Relaxed structures: Sb3Mo on amorphous HfSiO4

The learned potential PET-MAD made the oxide and the electrode by melting and quenching. DFT then relaxed the atoms toward forces of 0.1 eV/Å.

A periodic stack of oxide and electrode (Hf19Mo12O76Sb35Si19), relaxed in r2SCAN:
161
Lattice="10.5 0 0 0 10.5 0 0 0 27.4729" pbc="T T T"
O 6.968 2.477 0.249
O 1.069 1.083 0.327
Si 10.109 1.873 0.425
O 2.135 9.089 0.53
O 5.822 9.205 0.484
Si 7.154 8.3 0.928
O 8.609 9.013 0.9
Hf 5.918 0.93 1.038
O 0.495 6.448 0.964
Hf 10.464 8.345 0.997
O 4.159 6.624 1.081
O 6.119 4.908 1.508
O 3.884 0.97 1.613
O 9.059 4.773 1.836
O 9.463 1.994 1.893
Si 4.679 5.433 2.035
Hf 7.464 3.639 2.115
Hf 2.194 10.388 2.142
O 3.637 4.182 2.203
Si 10.227 5.78 2.229
O 7.247 0.318 2.256
O 6.934 7.746 2.439
O 0.247 9.85 2.402
O 5.803 2.348 2.567
O 9.508 7.223 2.722
Hf 3.946 2.467 3.078
Hf 9.013 0.263 3.151
O 3.032 9.011 3.23
O 0.728 5.366 3.399
O 4.839 6.039 3.509
Si 8.132 7.694 3.54
O 2.157 1.254 3.678
O 7.307 4.091 4.057
O 8.489 9.121 4.127
O 7.846 6.603 4.661
O 9.326 1.262 4.793
Si 2.969 8.595 4.814
O 4.021 2.055 5.052
Si 4.464 6.116 5.065
O 1.633 7.72 5.07
Si 7.235 5.205 5.215
Si 2.742 1.087 5.26
Hf 1.234 5.79 5.251
O 4.23 7.708 5.349
O 3.116 5.287 5.424
O 10.462 3.863 5.521
O 3.027 10.028 5.586
O 5.747 5.486 5.818
O 1.642 1.561 6.323
Hf 10.261 1.994 6.325
O 8.129 4.834 6.511
Si 9.692 4.58 6.839
O 0.102 5.899 6.94
Sb 6.075 10.484 7.33
O 9.762 3.298 7.821
Sb 8.704 0.131 8.433
Sb 6.507 2.594 8.554
Sb 6.286 6.846 8.917
Sb 4.028 8.652 9.064
Sb 4.39 4.647 9.224
Sb 9.564 8.023 9.279
Mo 6.454 9.677 10.077
Sb 1.172 9.556 10.554
Sb 4.872 1.43 10.653
Mo 7.787 1.557 10.815
Sb 10.494 1.806 10.833
Sb 2.88 6.843 11.093
Sb 7.846 4.337 11.286
Mo 7.578 7.427 11.343
Mo 5.499 5.615 11.534
Mo 9.113 9.776 11.479
Mo 5.113 8.292 11.886
Sb 3.821 3.622 12.51
Sb 3.249 10.08 12.841
Sb 6.782 10.422 12.828
Mo 6.345 2.628 12.932
Sb 9.655 6.396 12.931
Sb 0.094 0.733 13.554
Mo 6.866 6.897 13.747
Sb 4.071 6.432 13.976
Mo 8.739 8.897 13.982
Sb 8.682 2.993 14.456
Mo 5.263 8.886 14.508
Sb 6.051 4.516 14.914
Sb 0.775 8.456 14.999
Sb 5.143 1.085 15.202
Mo 2.471 0.083 15.317
Mo 8.531 5.665 15.417
Sb 0.9 5.687 15.52
Sb 2.204 2.807 15.733
Sb 8.652 0.475 16.05
Sb 7.405 8.023 16.315
Sb 3.893 8.548 16.856
Sb 0.372 9.75 17.563
Sb 6.806 4.308 17.698
Sb 6.575 1.445 17.785
Sb 9.636 5.621 17.999
Sb 2.202 6.515 17.999
Sb 3.001 0.427 18.087
Sb 0.334 3.011 18.057
Sb 3.237 3.695 18.266
O 6.446 6.584 19.857
O 7.511 9.287 19.904
Si 7.25 7.793 20.503
O 4.98 0.474 21.197
O 3.313 6.124 21.218
O 8.659 7.264 21.166
O 5.94 4.195 21.361
O 0.029 9.232 21.384
Hf 6.773 10.286 21.44
Hf 5.254 6.08 21.504
O 0.704 6.697 21.541
O 6.182 8.183 21.731
Si 10.042 7.758 21.776
O 7.431 1.749 21.893
Si 1.985 5.881 22.107
O 2.641 10.237 22.096
Si 6.797 3.279 22.343
O 1.578 4.346 22.265
Si 3.9 0.708 22.352
O 3.376 2.207 22.539
O 0.423 1.598 22.556
O 8.302 3.886 22.675
O 8.071 9.771 22.927
Hf 0.905 10.149 22.884
Hf 9.146 2.215 23.223
O 5.119 5.962 23.456
O 9.872 7.996 23.501
Hf 1.911 2.965 23.614
O 2.234 6.469 23.636
O 4.668 0.259 23.771
O 6.082 3.005 23.767
Si 8.338 8.596 24
O 7.543 7.246 24.219
O 1.667 9.102 24.446
O 10.331 3.312 24.502
O 10.387 0.404 24.827
O 8.072 1.571 24.884
O 2.842 4.065 24.902
Hf 3.859 5.733 24.939
O 2.549 1.247 25.035
Hf 0.958 7.246 25.119
Si 4.082 0.632 25.23
O 8.293 9.411 25.417
Si 8.946 0.374 25.592
O 10.36 5.672 25.64
Hf 6.478 2.952 25.721
O 8.109 4.37 25.736
Hf 6.85 6.206 25.74
Si 9.762 4.192 25.781
O 5.469 4.664 25.911
O 5.114 7.238 25.871
O 5.156 1.419 26.163
O 2.616 6.971 26.157
O 3.639 9.862 26.161
Hf 1.557 10.223 26.195
O 0.204 8.619 26.466
O 9.148 0.795 27.108
O 10.156 3.288 27.081
Hf 4.001 8.07 27.292
O 7.365 7.057 27.371

A periodic stack of oxide and electrode (Hf19Mo12O76Sb35Si19), relaxed in r2SCAN:
161
Lattice="10.5 0 0 0 10.5 0 0 0 27.3612" pbc="T T T"
Hf 9.739 4.343 0.049
O 1.224 4.128 0.332
O 4.966 0.493 0.384
O 8.693 0.661 0.395
O 2.362 10.084 0.388
O 3.706 4.952 0.498
O 1.589 7.177 0.503
O 3.175 2.307 0.906
Si 2.627 3.877 1.036
O 7.373 8.459 0.966
Hf 5.579 9.126 1.001
Hf 1.031 9 1.253
O 9.733 2.753 1.585
Hf 8.448 6.957 1.584
Si 9.459 1.182 1.714
O 5.679 3.509 1.844
Hf 4.86 1.787 2.013
O 0.288 0.338 2.11
O 9.431 5.145 2.051
O 6.803 5.969 2.16
O 6.206 0.242 2.543
O 2.586 4.047 2.641
O 4.6 8.394 2.57
O 9.862 8.107 2.656
Si 6.277 4.634 2.886
O 8.589 1.124 3.105
O 2.269 9.503 3.172
Hf 9.414 3.775 3.507
O 7.478 3.811 3.577
Si 7.356 0.2 3.688
Si 3.592 8.677 3.746
O 4.165 1.711 3.864
O 7.841 9.17 3.941
Si 1.846 3.898 4.04
O 5.149 5.008 4.01
Hf 1.171 0.441 4.132
O 0.917 2.511 4.06
O 0.708 5.049 4.178
Si 9.352 8.584 4.158
O 2.985 7.395 4.535
O 10.234 9.806 4.724
O 4.308 9.584 4.913
O 6.877 0.904 5.048
O 9.345 7.297 5.125
O 2.95 3.999 5.198
Si 4.456 4.633 5.422
O 9.264 4.203 5.472
Hf 5.145 1.6 5.569
O 2.117 0.116 5.817
Hf 10.289 5.769 5.921
Si 2.994 7.006 6.13
O 5.277 3.458 6.165
O 4.237 5.97 6.33
Si 3.466 9.869 6.313
O 1.591 6.371 6.535
O 4.387 0.472 7.025
O 3.224 8.405 6.987
Sb 0.315 0.208 8.724
Sb 1.617 3.151 8.651
Sb 9.492 4.415 8.692
Sb 9.677 7.664 9.071
Sb 6.838 9.266 9.227
Sb 7.587 1.513 9.383
Sb 2.462 5.807 9.851
Mo 1.632 8.477 9.9
Sb 4.725 2.107 10.107
Sb 4.125 9.507 10.253
Mo 2.187 1.16 10.511
Sb 10.028 1.533 11.276
Mo 0.667 4.098 11.286
Sb 8.797 5.439 11.285
Sb 4.814 4.898 11.366
Mo 0.351 7.405 11.658
Mo 6.75 0.256 11.758
Sb 8.571 8.784 12.239
Sb 1.846 9.716 12.438
Mo 4.466 0.414 12.624
Sb 2.877 2.762 12.621
Sb 2.238 5.834 12.942
Sb 6.287 2.455 13.464
Mo 8.78 0.749 13.683
Sb 9.644 3.418 13.754
Sb 4.711 8.606 14
Mo 10.344 9.424 14.335
Sb 7.541 5.581 14.531
Sb 10.388 6.545 14.619
Mo 6.08 0.279 15.046
Sb 7.752 8.598 14.989
Sb 1.31 1.208 15.098
Mo 1.503 4.029 15.08
Mo 3.915 2.086 15.188
Sb 4.27 4.828 15.479
Sb 2.183 8.3 15.751
Sb 8.413 1.391 16.338
Mo 1.638 5.743 16.806
Sb 3.969 10.357 16.94
Sb 0.096 9.798 17.209
Sb 5.939 2.384 17.318
Sb 10.188 3.875 17.433
Sb 7.606 5.593 17.426
Sb 2.544 2.96 17.672
Sb 6.787 9.952 17.757
Sb 10.094 6.947 18.113
Sb 3.817 5.498 18.328
O 0.084 1.042 20.514
O 0.808 8.875 20.694
O 10.03 3.719 20.895
O 4.64 2.921 21.18
O 7.519 4.676 21.276
O 9.67 6.345 21.254
Si 0.239 10.201 21.404
Si 0.272 2.389 21.463
O 1.911 2.608 21.51
Si 9.085 4.87 21.621
Si 3.427 2.288 22.042
O 9.337 9.46 21.98
Hf 5.778 4.268 22.152
Hf 0.33 7.617 22.22
O 3.615 0.704 22.319
O 4.562 5.758 22.405
O 2.36 8.106 22.653
O 10.007 1.902 22.813
O 1.091 10.445 22.811
O 1.215 5.873 23.116
O 9.334 4.745 23.235
O 3.694 3.097 23.465
O 6.816 0.024 23.607
Hf 3.187 6.531 23.57
Hf 3.021 9.83 23.576
Hf 8.413 9.315 23.703
O 6.488 3.982 23.936
O 7.196 7.746 23.867
O 1.058 3.432 23.968
Si 0.269 4.802 23.979
O 10.029 7.974 24.128
O 4.49 8.128 24.154
Hf 0.54 1.539 24.494
Si 5.942 7.804 24.889
Si 6.131 0.183 25.05
O 4.52 0.362 24.995
Si 3.374 3.45 25.022
O 1.971 0.066 25.097
O 9.288 0.141 25.053
O 3.239 5.083 25.107
O 2.123 7.366 25.308
O 0.032 5.3 25.504
O 2.291 2.428 25.693
O 5.783 6.37 25.657
Hf 6.235 4.383 25.795
O 6.342 9.184 25.789
O 7.051 1.28 25.868
O 4.694 3.097 25.931
O 9.768 2.341 26.018
Hf 0.198 7.385 26.002
Si 8.651 1.147 26.204
Hf 3.263 0.869 26.63
O 7.823 4.033 26.821
Hf 3.214 6.595 26.873
O 10.306 8.956 27.119
O 9.274 6.421 27.233
O 4.412 8.03 27.234

A periodic stack of oxide and electrode (Hf19Mo12O76Sb35Si19), relaxed in r2SCAN:
161
Lattice="10.5 0 0 0 10.5 0 0 0 27.0548" pbc="T T T"
Hf 0.648 2.163 0.287
O 5.41 2.734 0.316
O 9.239 1.833 0.421
O 2.493 5.354 0.473
Si 1.366 8.825 0.719
Hf 9.602 6.153 0.806
O 4.665 6.985 1.065
O 0.572 7.502 1.119
O 7.497 9.74 1.107
Si 4.46 8.568 1.177
O 2.894 8.922 1.266
O 0.582 10.116 1.426
O 8.107 7.055 1.492
O 7.223 2.648 1.836
Hf 3.64 5.579 1.974
O 1.372 2.422 2.082
Si 5.607 3.143 2.058
O 3.877 3.461 2.148
O 10.035 4.697 2.103
O 5.858 4.794 2.363
O 5.296 9.053 2.457
O 3.483 0.944 2.711
Hf 7.495 8.51 2.729
Si 2.772 2.371 2.814
Si 10.421 10.095 3
O 9.356 8.91 3.208
O 9.629 0.982 3.27
O 2.515 6.181 3.439
O 5.602 2.263 3.505
Hf 7.825 1.641 3.643
Si 9.765 4.766 3.685
Si 6.659 5.371 3.774
O 6.718 6.953 3.809
O 6.922 10.41 3.809
Hf 4.794 0.012 3.864
O 8.139 4.655 3.883
O 1.138 9.916 4.051
O 10.425 6.147 4.237
O 2.593 2.975 4.311
O 10.46 3.557 4.551
O 3.606 9.144 4.57
Si 1.486 6.316 4.704
O 5.707 4.718 4.906
Si 2.113 9.235 5.165
Si 1.408 3.505 5.329
O 7.389 2.237 5.473
O 1.624 7.713 5.48
O 4.458 1.073 5.591
Hf 5.554 2.866 5.582
O 1.781 5.051 5.701
O 2.146 10.147 6.503
O 1.51 2.515 6.583
Sb 6.761 8.825 6.758
Hf 3.016 1.321 7.088
O 4.294 3.034 7.147
Sb 5.01 6.868 7.688
Sb 9.315 7.846 7.959
Sb 7.603 5.446 8.107
Sb 5.658 0.005 8.691
Sb 4.087 4.074 9.002
Sb 1.215 6.586 9.5
Mo 7.017 7.746 9.626
Sb 10.032 4.333 9.848
Sb 6.658 2.977 9.891
Sb 2.52 1.907 10.09
Sb 4.464 8.609 10.618
Sb 7.989 10.079 10.843
Mo 9.404 7.345 10.903
Sb 0.328 9.97 10.932
Mo 7.695 5.444 11.041
Sb 4.948 5.825 11.401
Sb 5.021 1.398 11.78
Mo 7.037 7.76 12.299
Sb 0.604 4.159 12.493
Sb 1.312 6.941 12.577
Sb 7.793 3.631 13.101
Mo 9.695 8.754 13.2
Sb 9.595 0.926 13.623
Mo 9.285 6.129 13.729
Mo 7.1 10.299 13.674
Sb 4.474 3.521 13.841
Mo 6.225 5.91 13.833
Sb 4.672 8.615 13.784
Sb 1.614 9.52 14.649
Mo 9.987 3.326 14.844
Sb 2.02 2.022 14.861
Mo 7.465 8.223 14.922
Mo 6.628 2.751 15.428
Sb 1.052 5.575 15.53
Sb 5.21 0.402 15.874
Mo 7.99 0.719 15.929
Sb 7.965 5.065 15.875
Sb 9.992 8.1 15.956
Sb 5.007 7.004 16.078
Sb 10.312 1.606 17.034
Sb 4.777 3.674 17.425
Sb 2.893 1.42 17.523
Sb 6.862 9.212 17.54
Sb 0.425 4.465 18.107
Sb 7.137 2.336 18.319
Sb 8.132 5.033 18.774
O 1.351 6.048 19.211
Si 0.859 6.549 20.622
O 0.174 7.997 20.605
O 3.435 0.28 21.013
O 6.134 9.857 21.033
O 10.319 5.429 21.302
O 8.815 9.654 21.272
O 0.851 10.358 21.375
O 1.746 2.44 21.493
Si 4.604 9.815 21.643
Si 2.065 0.862 21.715
O 4.255 8.255 21.721
Si 10.318 9.15 21.685
O 1.998 6.379 21.807
Si 7.395 9.113 21.773
Hf 8.232 5.468 21.89
O 7.384 7.459 21.906
O 6.649 4.373 21.995
Hf 1.405 4.289 22.387
O 3.422 4.618 22.712
O 7.691 1.495 22.817
O 9.328 3.784 22.829
O 4.705 0.026 23.147
Hf 3.576 6.97 23.099
O 10.275 8.474 23.174
O 2.246 0.709 23.401
O 10.243 1.357 23.399
Si 8.929 2.298 23.405
Hf 5.247 4.193 23.409
O 7.159 9.437 23.383
O 2.367 8.597 23.606
O 5.374 6.099 23.777
O 8.1 5.971 23.913
O 0.624 5.423 24.003
Hf 6.299 0.852 24.097
O 1.56 3.128 24.131
Si 1.116 1.567 24.237
Hf 6.743 7.588 24.178
O 6.158 2.782 24.526
O 4.785 8.358 24.501
Hf 0.833 7.532 24.622
Hf 3.424 9.736 24.836
O 2.629 6.459 24.885
O 8.731 2.746 24.97
Hf 9.4 4.77 24.988
O 4.131 3.923 25.285
O 4.314 1.1 25.441
O 1.049 0.993 25.712
Hf 2.209 4.631 25.734
O 7.011 0.515 25.945
O 9.976 6.621 25.865
O 7.256 8.334 25.888
O 1.619 8.874 26.109
Si 4.194 2.542 26.21
O 0.365 3.964 26.39
O 8.271 4.604 26.713
O 2.706 2.71 26.799
Hf 7.67 2.661 26.821
Si 6.769 9.598 26.779
O 5.097 9.406 26.947

A periodic stack of oxide and electrode (Hf19Mo12O76Sb35Si19), relaxed in r2SCAN:
161
Lattice="10.5 0 0 0 10.5 0 0 0 27.016" pbc="T T T"
O 9.064 2.408 0.119
O 3.71 3.679 0.222
Si 0.131 2.133 0.316
O 0.36 0.519 0.441
O 9.548 7.048 0.487
O 3.309 0.065 0.675
O 1.494 5.121 0.668
Hf 4.712 1.867 0.807
O 6.431 2.833 0.788
Si 7.97 3.093 1.097
O 8.298 4.647 1.206
Hf 0.801 6.878 1.197
O 6.781 7.735 1.334
O 9.232 9.368 1.577
O 0.607 2.746 1.764
O 3.508 5.946 1.821
O 1.418 9.039 1.811
Si 0.103 10.12 1.754
Hf 2.498 3.874 2.033
Si 2.982 9.722 2.04
Hf 8.296 6.38 2.129
O 5.904 0.627 2.158
O 4.162 8.685 2.196
O 3.462 2.234 2.319
O 8.261 2.219 2.56
O 10.206 6.334 2.874
O 0.134 0.459 3.128
Si 6.895 1.395 3.202
Hf 5.863 8.677 3.268
Si 3.729 6.165 3.451
O 2.734 10.418 3.525
O 7.518 5.314 3.638
Hf 10.347 2.575 3.727
O 1.221 4.129 3.651
O 7.868 7.92 3.711
O 3.7 4.547 3.841
O 5.08 6.938 3.842
O 2.268 6.76 3.915
O 7.5 0.101 4.031
O 6.266 2.465 4.191
Hf 0.629 5.876 4.722
O 4.987 9.674 4.725
O 9.504 4.077 4.799
O 10.391 8.415 4.875
Si 3.684 0.075 4.955
O 1.275 1.917 4.968
Si 8.808 7.984 5.042
Hf 0.8 10.323 4.998
Si 8.131 4.947 5.053
O 4.029 1.608 5.343
Hf 2.769 3.406 5.317
O 9.552 0.756 5.516
Si 8.026 0.164 5.615
O 8.98 6.396 5.556
O 2.508 10.009 5.932
O 1.603 4.84 6.033
O 8.127 9.073 6.037
O 7.16 4.267 6.114
Hf 5.878 2.702 6.163
O 7.052 1.067 6.476
O 4.203 3.82 6.63
Sb 3.668 6.951 7.197
Sb 5.6 8.743 8.396
Sb 1.02 4.084 8.731
Mo 3.987 4.553 8.726
Sb 6.376 5.98 8.724
Sb 2.765 1.569 8.837
Sb 1.292 7.407 8.88
Sb 5.604 2.201 9.229
Sb 8.823 2.483 9.356
Sb 0.407 10.156 9.659
Mo 3.811 7.115 9.931
Sb 8.634 8.316 10.035
Mo 3.499 3.247 10.931
Mo 2.086 5.394 10.928
Sb 4.569 9.534 11.238
Sb 5.409 5.169 11.39
Sb 0.693 2.953 11.5
Mo 2.32 0.629 11.564
Mo 1.819 8.331 11.635
Sb 8.108 3.759 11.794
Sb 10.092 6.633 11.87
Sb 7.233 9.079 12.358
Mo 3.756 7.236 12.587
Sb 7.686 1.245 13.336
Sb 4.177 2.006 13.338
Sb 0.56 0.55 13.622
Sb 2.466 4.874 13.652
Mo 3.144 9.889 13.818
Sb 1.447 7.913 14.374
Sb 9.108 5.638 14.501
Sb 5.743 4.928 14.558
Sb 5.396 8.816 14.963
Mo 3.844 6.699 15.211
Mo 5.678 0.95 15.308
Sb 0.935 2.866 15.633
Mo 3.647 3.631 15.854
Mo 1.122 5.636 15.888
Sb 7.984 2.667 16.072
Sb 3.064 0.669 16.334
Sb 8.148 10.369 16.502
Sb 9.198 6.876 17.055
Sb 5.121 5.743 17.447
Sb 5.6 2.568 17.624
Sb 2.517 7.386 17.582
Sb 5.616 10.178 17.879
Sb 9.962 4.29 17.959
Sb 2.434 4.536 18.21
O 0.04 8.462 20
O 8.259 9.873 20.596
O 6.723 1.459 20.739
O 4.791 3.292 20.817
Si 9.737 9.486 21.005
O 0.5 6.017 21.287
Si 0.638 7.588 21.279
Si 7.103 0.091 21.493
Si 6.137 2.755 21.511
O 1.707 3.353 21.477
O 0.165 0.144 21.586
O 5.837 9.564 21.574
O 7.303 3.826 21.829
O 1.894 8.342 21.912
O 3.14 0.821 22.142
Hf 3.425 2.775 22.2
O 9.79 8.248 22.217
O 3.215 5.235 22.508
Hf 1.176 4.753 22.694
Hf 1.719 10.222 22.748
O 4.637 7.512 22.796
Si 5.734 8.693 22.938
O 7.593 0.402 23.003
O 5.53 2.325 23.024
O 7.179 8.066 23.241
Si 4.246 6.069 23.392
Hf 7.248 4.315 23.73
O 0.088 3.484 23.83
O 5.513 5.257 23.916
Hf 8.916 7.508 23.948
O 8.682 5.601 23.951
O 2.583 3.259 24.075
O 0.821 6.687 24.096
O 5.218 9.737 24.124
O 1.207 0.958 24.255
Hf 6.598 1.094 24.6
Si 1.184 2.541 24.557
O 2.42 8.975 24.559
O 3.35 6.421 24.799
O 7.407 2.821 24.948
Si 1.969 7.427 24.917
O 9.759 8.777 25.239
Hf 3.939 9.844 25.71
O 4.818 1.137 25.872
O 7.377 7.579 25.873
O 7.466 0.012 26.051
O 1.065 2.698 26.184
O 4.902 8.411 26.541
O 2.01 7.371 26.56
Hf 8.545 9.043 26.689
Hf 3.53 5.583 26.804
O 5.462 5.918 26.848
Si 6.109 7.378 26.86

A periodic stack of oxide and electrode (Hf19Mo12O76Sb35Si19), relaxed in r2SCAN:
161
Lattice="10.5 0 0 0 10.5 0 0 0 28.1252" pbc="T T T"
O 10.281 1.941 0.203
O 4.601 7.481 0.277
O 9.612 9.53 0.818
O 6.984 4.161 0.945
Si 5.833 3.004 0.986
O 4.334 3.699 1.092
Hf 0.923 5.728 1.284
O 3.028 5.686 1.541
Si 1.829 8.823 1.516
O 9.705 4.756 1.582
Hf 10.077 0.811 1.702
O 7.863 6.642 1.676
Si 4.731 8.005 1.872
Hf 7.938 8.68 1.897
O 1.682 3.609 2.037
O 0.793 7.643 1.99
O 3.307 8.705 2.147
O 5.995 8.98 2.062
O 1.304 10.262 2.098
Si 3.196 4.183 2.188
O 6.114 2.196 2.344
O 8.18 0.511 2.455
O 4.915 6.776 2.886
Hf 7.843 5.042 3.02
Si 7.41 1.742 3.235
O 8.46 3.024 3.252
O 0.264 1.653 3.438
O 1.123 5.624 3.365
O 9.008 8.32 3.507
Hf 0.199 3.791 3.613
O 3.781 4.052 3.678
O 3.521 0.883 4
Hf 1.682 0.345 4.149
Hf 0.029 7.232 4.123
O 9.363 5.384 4.224
O 1.601 8.748 4.282
O 6.512 5.056 4.404
O 6.774 1.34 4.64
Hf 4.927 6.135 4.731
O 1.542 3.432 5.024
Si 3.078 3.896 5.242
Hf 4.907 1.22 5.325
O 3.377 5.388 5.739
O 5.317 7.72 5.732
O 4.004 2.824 6.002
O 0.31 7.669 6.045
Si 1.505 8.764 5.996
O 1.294 10.386 6.045
O 4.725 10.174 6.405
O 2.899 8.279 6.617
Si 4.484 8.62 6.814
O 4.941 8.313 8.303
Sb 8.369 0.202 8.444
Sb 1.183 2.099 8.808
Sb 0.853 5.036 8.954
Sb 6.881 8.14 9.002
Sb 0.781 9.099 9.314
Sb 8.694 5.268 9.746
Sb 4.606 0.413 9.766
Sb 4.353 3.52 10.043
Sb 7.697 2.388 10.179
Mo 10.068 0.689 10.698
Sb 3.057 7.556 10.919
Mo 10.312 3.278 10.969
Mo 7.111 10.166 10.961
Mo 2.438 1.721 11.259
Sb 9.333 8.185 11.279
Sb 5.935 7.721 11.752
Mo 5.576 2.003 11.867
Mo 1.71 9.901 11.956
Sb 2.042 4.382 12.113
Mo 4.345 9.934 12.323
Mo 8.485 1.944 12.883
Sb 6.466 4.214 13.102
Mo 0.782 1.927 13.212
Sb 9.415 4.529 13.222
Mo 9.692 10.064 13.265
Sb 6.761 10.371 13.645
Sb 3.614 1.57 13.816
Sb 3.047 7.83 13.827
Mo 1.493 10.072 14.505
Sb 0.038 7.73 15.019
Sb 1.324 4.283 15.066
Sb 6.935 2.562 15.341
Sb 9.778 1.186 15.514
Sb 6.319 6.588 15.796
Sb 7.958 8.988 15.943
Mo 1.997 1.791 16.053
Sb 3.967 3.977 16.379
Sb 3.792 10.063 16.38
Sb 8.217 4.655 16.932
Sb 1.464 8.664 17.432
Sb 2.81 6.019 18.218
Sb 7.196 0.77 18.398
Sb 0.516 1.203 18.468
Sb 3.241 1.882 18.572
Sb 5.476 6.956 18.571
Sb 6.178 3.517 18.668
Sb 4.882 9.851 19.205
O 10.194 8.82 20.859
O 8.278 6.752 21.194
O 5.389 5.247 21.27
O 2.218 0.568 21.546
Hf 0.338 0.046 21.613
Si 9.604 7.56 21.67
O 9.582 1.51 21.941
O 0.273 6.467 21.925
O 4.182 2.334 22.024
O 7.933 3.668 22.059
O 2.361 4.997 22.249
Hf 7.136 5.439 22.176
Hf 4.13 4.261 22.34
Si 3.39 1.015 22.537
Si 9.223 2.901 22.648
O 0.009 3.868 22.587
Si 0.857 5.229 22.753
O 4.396 10.283 22.849
O 9.232 8.245 23.132
O 6.589 8.21 23.427
O 0.627 10.056 23.528
O 5.556 4.95 23.756
O 7.998 6.055 23.93
O 7.08 0.604 23.981
O 2.725 1.395 23.993
Si 8.005 7.646 23.952
Hf 5.668 9.794 24.186
O 8.856 2.581 24.255
O 0.903 5.562 24.35
O 3.664 3.681 24.56
Si 7.513 1.837 24.912
Si 0.972 9.675 25.019
O 6.252 2.849 25.108
Si 5.219 4.081 25.075
Si 2.679 2.474 25.166
O 2.533 9.601 25.419
O 1.165 2.824 25.504
O 0.406 8.171 25.514
O 8.13 8.235 25.537
O 5.042 0.239 25.886
O 5.504 8.303 25.974
Hf 1.053 6.328 26.072
O 0.029 10.487 26.138
O 8.149 1.41 26.322
O 2.995 6.921 26.272
Hf 9.959 2.313 26.424
O 4.987 4.705 26.53
O 3.409 2.134 26.578
Si 6.892 7.833 26.637
O 9.319 4.151 26.795
Hf 3.649 8.941 26.887
O 7.069 6.292 26.968
Si 4.56 1.139 27.139
Hf 9.622 8.841 27.072
O 1.774 5.143 27.582
O 10.037 6.786 27.597
Hf 3.771 5.712 27.688
O 7.606 8.705 27.819
O 5.729 2.011 27.856
Hf 8.417 5.32 28.043
O 1.863 8.664 28.028
O 3.928 0.007 28.101
